Relaxed structures from a DFT study of HF adsorbed on diamond(100)-(2×1), with one H on each dimer atom

They can include metastable forms and reference structures, such as a clean host or a free molecule. Learned potentials proposed many of the starting structures, and made any amorphous part.

A slab (C128FH33), relaxed in r2SCAN+rVV10 with the first 64 atoms held:
162
Lattice="10.0616 0 0 0 10.0616 0 0 0 25" pbc="T T F"
H 0 0.053 5.001
H 2.515 0.054 5
H 5.031 0.055 5
H 7.546 0.054 5
H 0 2.539 5.028
H 2.516 2.54 5.028
H 5.031 2.541 5.029
H 7.546 2.54 5.028
H 0 5.085 5
H 2.516 5.085 5
H 5.031 5.085 5.001
H 7.546 5.085 5
H 0 7.57 5.028
H 2.517 7.57 5.029
H 5.031 7.57 5.028
H 7.545 7.57 5.029
C 0 0.473 6.012
C 2.515 0.473 6.011
C 5.031 0.474 6.012
C 7.546 0.473 6.011
C 0 2.096 6.029
C 2.515 2.097 6.029
C 5.031 2.097 6.03
C 7.546 2.097 6.029
C 0 5.504 6.012
C 2.515 5.504 6.012
C 5.031 5.504 6.012
C 7.546 5.504 6.012
C 0 7.127 6.03
C 2.516 7.127 6.03
C 5.031 7.127 6.029
C 7.546 7.127 6.03
C 1.258 0.11 6.818
C 3.773 0.11 6.818
C 6.288 0.11 6.818
C 8.804 0.11 6.818
C 1.258 2.446 6.843
C 3.773 2.446 6.844
C 6.289 2.446 6.844
C 8.804 2.446 6.843
C 1.258 5.141 6.818
C 3.773 5.141 6.819
C 6.288 5.141 6.819
C 8.804 5.141 6.818
C 1.258 7.477 6.843
C 3.774 7.477 6.843
C 6.288 7.477 6.843
C 8.804 7.477 6.843
C 1.258 3.808 7.638
C 3.773 3.808 7.638
C 6.289 3.808 7.638
C 8.804 3.808 7.638
C 1.258 8.839 7.638
C 3.773 8.839 7.638
C 6.288 8.839 7.638
C 8.804 8.839 7.638
C 1.258 1.258 7.823
C 3.773 1.258 7.823
C 6.288 1.258 7.823
C 8.804 1.258 7.823
C 1.258 6.289 7.823
C 3.773 6.289 7.824
C 6.288 6.289 7.824
C 8.804 6.289 7.823
C 0 3.809 8.563
C 2.516 3.809 8.563
C 5.031 3.809 8.563
C 7.546 3.809 8.563
C 0 8.839 8.563
C 2.515 8.839 8.563
C 5.031 8.839 8.563
C 7.546 8.839 8.563
C 0 1.261 8.675
C 2.516 1.261 8.675
C 5.03 1.261 8.675
C 7.546 1.26 8.675
C 0 6.292 8.675
C 2.515 6.292 8.675
C 5.03 6.292 8.675
C 7.546 6.292 8.675
C 0 2.555 9.456
C 2.515 2.556 9.457
C 5.031 2.556 9.457
C 7.547 2.555 9.456
C 0 7.587 9.457
C 2.515 7.587 9.457
C 5.031 7.587 9.457
C 7.546 7.587 9.457
C 0 0.008 9.568
C 2.515 0.008 9.569
C 5.031 0.008 9.569
C 7.546 0.008 9.568
C 0 5.039 9.569
C 2.515 5.039 9.569
C 5.031 5.039 9.569
C 7.546 5.039 9.569
C 1.258 2.558 10.307
C 3.773 2.558 10.309
C 6.289 2.557 10.307
C 8.804 2.558 10.308
C 1.258 7.589 10.308
C 3.773 7.589 10.309
C 6.289 7.589 10.308
C 8.804 7.589 10.308
C 1.258 0.008 10.494
C 3.773 0.008 10.494
C 6.289 0.008 10.494
C 8.804 0.009 10.494
C 1.258 5.04 10.494
C 3.773 5.041 10.495
C 6.289 5.04 10.494
C 8.804 5.04 10.494
C 1.257 1.37 11.289
C 3.773 1.37 11.289
C 6.289 1.37 11.288
C 8.804 1.371 11.289
C 1.256 3.707 11.312
C 3.773 3.708 11.315
C 6.29 3.707 11.311
C 8.804 3.707 11.313
C 1.257 6.403 11.289
C 3.773 6.403 11.291
C 6.289 6.403 11.29
C 8.804 6.402 11.29
C 1.258 8.738 11.313
C 3.773 8.738 11.313
C 6.289 8.738 11.313
C 8.804 8.738 11.313
C 0 1.721 12.103
C 2.515 1.718 12.102
C 5.031 1.718 12.102
C 7.547 1.721 12.103
C 0 3.344 12.12
C 2.513 3.341 12.116
C 5.033 3.341 12.116
C 7.547 3.344 12.12
C 0 6.752 12.103
C 2.514 6.753 12.104
C 5.032 6.753 12.104
C 7.546 6.752 12.103
C 0 8.375 12.12
C 2.515 8.376 12.12
C 5.031 8.376 12.12
C 7.546 8.375 12.12
H 0 1.28 13.105
H 2.514 1.28 13.105
H 5.032 1.28 13.105
H 7.546 1.28 13.105
H 0 3.763 13.131
H 2.487 3.753 13.133
H 5.061 3.752 13.133
H 7.546 3.763 13.131
H 0.001 6.313 13.106
H 2.511 6.323 13.11
H 5.036 6.324 13.11
H 7.546 6.313 13.106
H 0 8.793 13.131
H 2.515 8.793 13.132
H 5.031 8.793 13.131
H 7.546 8.793 13.131
H 3.796 4.629 14.271
F 3.768 5.082 15.079

A slab (C128FH33), relaxed in r2SCAN+rVV10 with the first 64 atoms held:
162
Lattice="10.0616 0 0 0 10.0616 0 0 0 25" pbc="T T F"
H 0 0.053 5.001
H 2.515 0.054 5
H 5.031 0.055 5
H 7.546 0.054 5
H 0 2.539 5.028
H 2.516 2.54 5.028
H 5.031 2.541 5.029
H 7.546 2.54 5.028
H 0 5.085 5
H 2.516 5.085 5
H 5.031 5.085 5.001
H 7.546 5.085 5
H 0 7.57 5.028
H 2.517 7.57 5.029
H 5.031 7.57 5.028
H 7.545 7.57 5.029
C 0 0.473 6.012
C 2.515 0.473 6.011
C 5.031 0.474 6.012
C 7.546 0.473 6.011
C 0 2.096 6.029
C 2.515 2.097 6.029
C 5.031 2.097 6.03
C 7.546 2.097 6.029
C 0 5.504 6.012
C 2.515 5.504 6.012
C 5.031 5.504 6.012
C 7.546 5.504 6.012
C 0 7.127 6.03
C 2.516 7.127 6.03
C 5.031 7.127 6.029
C 7.546 7.127 6.03
C 1.258 0.11 6.818
C 3.773 0.11 6.818
C 6.288 0.11 6.818
C 8.804 0.11 6.818
C 1.258 2.446 6.843
C 3.773 2.446 6.844
C 6.289 2.446 6.844
C 8.804 2.446 6.843
C 1.258 5.141 6.818
C 3.773 5.141 6.819
C 6.288 5.141 6.819
C 8.804 5.141 6.818
C 1.258 7.477 6.843
C 3.774 7.477 6.843
C 6.288 7.477 6.843
C 8.804 7.477 6.843
C 1.258 3.808 7.638
C 3.773 3.808 7.638
C 6.289 3.808 7.638
C 8.804 3.808 7.638
C 1.258 8.839 7.638
C 3.773 8.839 7.638
C 6.288 8.839 7.638
C 8.804 8.839 7.638
C 1.258 1.258 7.823
C 3.773 1.258 7.823
C 6.288 1.258 7.823
C 8.804 1.258 7.823
C 1.258 6.289 7.823
C 3.773 6.289 7.824
C 6.288 6.289 7.824
C 8.804 6.289 7.823
C 0 3.808 8.563
C 2.515 3.808 8.563
C 5.031 3.808 8.563
C 7.546 3.808 8.563
C 0 8.84 8.563
C 2.516 8.839 8.563
C 5.03 8.84 8.563
C 7.546 8.84 8.563
C 0 1.261 8.675
C 2.515 1.261 8.675
C 5.031 1.261 8.675
C 7.546 1.261 8.675
C 0 6.292 8.675
C 2.515 6.292 8.675
C 5.03 6.292 8.675
C 7.546 6.292 8.675
C 0 2.556 9.457
C 2.515 2.556 9.457
C 5.031 2.556 9.457
C 7.546 2.556 9.457
C 0 7.587 9.456
C 2.515 7.587 9.457
C 5.031 7.587 9.457
C 7.546 7.587 9.456
C 0 0.009 9.568
C 2.515 0.009 9.569
C 5.031 0.009 9.569
C 7.546 0.009 9.568
C 0 5.039 9.569
C 2.515 5.039 9.569
C 5.031 5.039 9.569
C 7.546 5.039 9.569
C 1.258 2.558 10.308
C 3.773 2.558 10.309
C 6.289 2.558 10.308
C 8.804 2.558 10.308
C 1.257 7.59 10.307
C 3.773 7.59 10.309
C 6.289 7.59 10.308
C 8.804 7.589 10.308
C 1.258 0.009 10.494
C 3.773 0.01 10.494
C 6.289 0.009 10.494
C 8.804 0.009 10.494
C 1.258 5.039 10.494
C 3.773 5.038 10.495
C 6.289 5.039 10.494
C 8.804 5.039 10.494
C 1.258 1.371 11.289
C 3.773 1.371 11.289
C 6.289 1.371 11.289
C 8.804 1.371 11.289
C 1.257 3.706 11.313
C 3.773 3.706 11.315
C 6.289 3.706 11.313
C 8.804 3.707 11.313
C 1.256 6.402 11.287
C 3.773 6.4 11.291
C 6.29 6.402 11.287
C 8.804 6.402 11.289
C 1.257 8.739 11.313
C 3.773 8.739 11.313
C 6.289 8.739 11.313
C 8.804 8.738 11.313
C 0 1.721 12.103
C 2.515 1.721 12.103
C 5.031 1.721 12.103
C 7.546 1.721 12.103
C 0 3.344 12.12
C 2.514 3.343 12.121
C 5.032 3.343 12.121
C 7.546 3.344 12.12
C 0 6.753 12.103
C 2.513 6.755 12.099
C 5.033 6.755 12.099
C 7.547 6.753 12.103
C 0 8.376 12.12
C 2.515 8.378 12.119
C 5.031 8.378 12.119
C 7.546 8.376 12.12
H 0 1.281 13.105
H 2.515 1.282 13.106
H 5.031 1.282 13.106
H 7.546 1.282 13.105
H 0 3.762 13.132
H 2.511 3.752 13.136
H 5.035 3.752 13.136
H 7.546 3.762 13.132
H 0 6.312 13.105
H 2.486 6.32 13.106
H 5.06 6.32 13.106
H 7.546 6.312 13.105
H 0 8.794 13.131
H 2.514 8.795 13.131
H 5.032 8.795 13.131
H 7.547 8.794 13.131
H 3.773 5.498 14.281
F 3.778 5.052 15.093

A slab (C128FH33), relaxed in r2SCAN+rVV10 with the first 64 atoms held:
162
Lattice="10.0616 0 0 0 10.0616 0 0 0 25" pbc="T T F"
H 0 0.053 5.001
H 2.515 0.054 5
H 5.031 0.055 5
H 7.546 0.054 5
H 0 2.539 5.028
H 2.516 2.54 5.028
H 5.031 2.541 5.029
H 7.546 2.54 5.028
H 0 5.085 5
H 2.516 5.085 5
H 5.031 5.085 5.001
H 7.546 5.085 5
H 0 7.57 5.028
H 2.517 7.57 5.029
H 5.031 7.57 5.028
H 7.545 7.57 5.029
C 0 0.473 6.012
C 2.515 0.473 6.011
C 5.031 0.474 6.012
C 7.546 0.473 6.011
C 0 2.096 6.029
C 2.515 2.097 6.029
C 5.031 2.097 6.03
C 7.546 2.097 6.029
C 0 5.504 6.012
C 2.515 5.504 6.012
C 5.031 5.504 6.012
C 7.546 5.504 6.012
C 0 7.127 6.03
C 2.516 7.127 6.03
C 5.031 7.127 6.029
C 7.546 7.127 6.03
C 1.258 0.11 6.818
C 3.773 0.11 6.818
C 6.288 0.11 6.818
C 8.804 0.11 6.818
C 1.258 2.446 6.843
C 3.773 2.446 6.844
C 6.289 2.446 6.844
C 8.804 2.446 6.843
C 1.258 5.141 6.818
C 3.773 5.141 6.819
C 6.288 5.141 6.819
C 8.804 5.141 6.818
C 1.258 7.477 6.843
C 3.774 7.477 6.843
C 6.288 7.477 6.843
C 8.804 7.477 6.843
C 1.258 3.808 7.638
C 3.773 3.808 7.638
C 6.289 3.808 7.638
C 8.804 3.808 7.638
C 1.258 8.839 7.638
C 3.773 8.839 7.638
C 6.288 8.839 7.638
C 8.804 8.839 7.638
C 1.258 1.258 7.823
C 3.773 1.258 7.823
C 6.288 1.258 7.823
C 8.804 1.258 7.823
C 1.258 6.289 7.823
C 3.773 6.289 7.824
C 6.288 6.289 7.824
C 8.804 6.289 7.823
C 0 3.809 8.563
C 2.515 3.809 8.563
C 5.031 3.809 8.563
C 7.546 3.809 8.563
C 0 8.839 8.563
C 2.515 8.839 8.563
C 5.031 8.839 8.563
C 7.546 8.839 8.563
C 0 1.261 8.675
C 2.515 1.26 8.675
C 5.031 1.261 8.675
C 7.546 1.261 8.675
C 0 6.292 8.675
C 2.515 6.292 8.675
C 5.031 6.292 8.675
C 7.546 6.292 8.675
C 0 2.555 9.456
C 2.515 2.555 9.456
C 5.031 2.556 9.457
C 7.546 2.556 9.457
C 0 7.587 9.457
C 2.515 7.587 9.457
C 5.031 7.587 9.457
C 7.546 7.587 9.457
C 0 0.008 9.568
C 2.515 0.008 9.569
C 5.031 0.008 9.569
C 7.546 0.008 9.568
C 0 5.039 9.569
C 2.515 5.039 9.569
C 5.031 5.039 9.569
C 7.546 5.039 9.569
C 1.258 2.558 10.308
C 3.773 2.558 10.308
C 6.288 2.558 10.309
C 8.804 2.557 10.307
C 1.258 7.589 10.308
C 3.773 7.589 10.308
C 6.288 7.589 10.309
C 8.804 7.589 10.308
C 1.258 0.009 10.494
C 3.773 0.008 10.494
C 6.288 0.008 10.494
C 8.804 0.008 10.494
C 1.258 5.04 10.494
C 3.773 5.04 10.494
C 6.289 5.041 10.495
C 8.804 5.04 10.494
C 1.258 1.371 11.289
C 3.772 1.37 11.289
C 6.288 1.37 11.289
C 8.805 1.37 11.288
C 1.258 3.707 11.313
C 3.771 3.707 11.311
C 6.289 3.708 11.315
C 8.806 3.707 11.311
C 1.258 6.402 11.29
C 3.773 6.402 11.29
C 6.289 6.403 11.291
C 8.804 6.402 11.289
C 1.258 8.738 11.313
C 3.773 8.738 11.313
C 6.289 8.738 11.313
C 8.804 8.738 11.313
C 0 1.721 12.102
C 2.515 1.721 12.103
C 5.03 1.719 12.102
C 7.547 1.719 12.102
C 0.001 3.344 12.12
C 2.515 3.344 12.12
C 5.029 3.341 12.116
C 7.548 3.341 12.116
C 0 6.752 12.103
C 2.515 6.752 12.103
C 5.03 6.753 12.104
C 7.547 6.753 12.104
C 0 8.375 12.12
C 2.515 8.375 12.12
C 5.031 8.376 12.12
C 7.546 8.376 12.12
H 0 1.28 13.105
H 2.515 1.28 13.105
H 5.03 1.28 13.105
H 7.547 1.28 13.105
H 0 3.763 13.13
H 2.515 3.763 13.131
H 5.001 3.753 13.133
H 7.576 3.753 13.132
H -0.001 6.313 13.106
H 2.516 6.313 13.106
H 5.026 6.323 13.11
H 7.551 6.323 13.11
H 0 8.793 13.131
H 2.515 8.793 13.131
H 5.031 8.793 13.132
H 7.546 8.793 13.131
H 6.28 4.616 14.277
F 6.303 5.065 15.087

A slab (C128FH33), relaxed in r2SCAN+rVV10 with the first 64 atoms held:
162
Lattice="10.0616 0 0 0 10.0616 0 0 0 25" pbc="T T F"
H 0 0.053 5.001
H 2.515 0.054 5
H 5.031 0.055 5
H 7.546 0.054 5
H 0 2.539 5.028
H 2.516 2.54 5.028
H 5.031 2.541 5.029
H 7.546 2.54 5.028
H 0 5.085 5
H 2.516 5.085 5
H 5.031 5.085 5.001
H 7.546 5.085 5
H 0 7.57 5.028
H 2.517 7.57 5.029
H 5.031 7.57 5.028
H 7.545 7.57 5.029
C 0 0.473 6.012
C 2.515 0.473 6.011
C 5.031 0.474 6.012
C 7.546 0.473 6.011
C 0 2.096 6.029
C 2.515 2.097 6.029
C 5.031 2.097 6.03
C 7.546 2.097 6.029
C 0 5.504 6.012
C 2.515 5.504 6.012
C 5.031 5.504 6.012
C 7.546 5.504 6.012
C 0 7.127 6.03
C 2.516 7.127 6.03
C 5.031 7.127 6.029
C 7.546 7.127 6.03
C 1.258 0.11 6.818
C 3.773 0.11 6.818
C 6.288 0.11 6.818
C 8.804 0.11 6.818
C 1.258 2.446 6.843
C 3.773 2.446 6.844
C 6.289 2.446 6.844
C 8.804 2.446 6.843
C 1.258 5.141 6.818
C 3.773 5.141 6.819
C 6.288 5.141 6.819
C 8.804 5.141 6.818
C 1.258 7.477 6.843
C 3.774 7.477 6.843
C 6.288 7.477 6.843
C 8.804 7.477 6.843
C 1.258 3.808 7.638
C 3.773 3.808 7.638
C 6.289 3.808 7.638
C 8.804 3.808 7.638
C 1.258 8.839 7.638
C 3.773 8.839 7.638
C 6.288 8.839 7.638
C 8.804 8.839 7.638
C 1.258 1.258 7.823
C 3.773 1.258 7.823
C 6.288 1.258 7.823
C 8.804 1.258 7.823
C 1.258 6.289 7.823
C 3.773 6.289 7.824
C 6.288 6.289 7.824
C 8.804 6.289 7.823
C 0 3.808 8.563
C 2.515 3.808 8.563
C 5.031 3.808 8.563
C 7.546 3.808 8.563
C 0 8.839 8.563
C 2.515 8.839 8.563
C 5.031 8.84 8.563
C 7.546 8.84 8.563
C 0 1.261 8.675
C 2.515 1.261 8.675
C 5.031 1.261 8.675
C 7.546 1.261 8.675
C 0 6.291 8.675
C 2.515 6.292 8.675
C 5.031 6.292 8.675
C 7.546 6.292 8.675
C 0 2.556 9.457
C 2.515 2.556 9.457
C 5.031 2.556 9.457
C 7.546 2.556 9.457
C 0 7.586 9.456
C 2.515 7.586 9.456
C 5.031 7.587 9.457
C 7.546 7.587 9.457
C 0 0.009 9.569
C 2.515 0.009 9.569
C 5.031 0.009 9.569
C 7.546 0.009 9.569
C 0 5.039 9.568
C 2.515 5.039 9.569
C 5.031 5.039 9.569
C 7.546 5.039 9.569
C 1.258 2.558 10.308
C 3.773 2.558 10.308
C 6.289 2.558 10.308
C 8.804 2.558 10.308
C 1.258 7.589 10.308
C 3.773 7.588 10.308
C 6.289 7.589 10.309
C 8.804 7.588 10.307
C 1.258 0.009 10.494
C 3.773 0.01 10.494
C 6.289 0.01 10.495
C 8.804 0.009 10.494
C 1.258 5.039 10.494
C 3.773 5.039 10.494
C 6.289 5.039 10.494
C 8.804 5.039 10.494
C 1.258 1.371 11.29
C 3.773 1.372 11.29
C 6.289 1.372 11.291
C 8.804 1.372 11.289
C 1.258 3.707 11.313
C 3.773 3.707 11.313
C 6.289 3.707 11.313
C 8.804 3.707 11.313
C 1.258 6.402 11.289
C 3.772 6.401 11.289
C 6.289 6.401 11.289
C 8.805 6.401 11.288
C 1.258 8.738 11.313
C 3.771 8.738 11.312
C 6.289 8.739 11.315
C 8.806 8.738 11.311
C 0 1.721 12.103
C 2.515 1.722 12.103
C 5.03 1.723 12.104
C 7.547 1.722 12.104
C 0 3.344 12.12
C 2.515 3.344 12.12
C 5.031 3.345 12.12
C 7.546 3.345 12.12
C 5.03 6.749 12.102
C 7.547 6.75 12.102
C 0 6.752 12.103
C 2.515 6.752 12.103
C 0 8.374 12.12
C 2.515 8.374 12.12
C 5.029 8.372 12.116
C 7.549 8.372 12.116
H -0.001 1.282 13.106
H 2.516 1.282 13.106
H 5.027 1.292 13.11
H 7.551 1.292 13.11
H 0 3.763 13.131
H 2.515 3.763 13.131
H 5.031 3.762 13.132
H 7.546 3.762 13.132
H 0 6.311 13.105
H 2.515 6.311 13.105
H 5.03 6.311 13.105
H 7.547 6.311 13.105
H 0 8.794 13.131
H 2.515 8.794 13.131
H 5.001 8.784 13.133
H 7.576 8.784 13.133
H 6.277 9.644 14.277
F 6.318 0.029 15.088
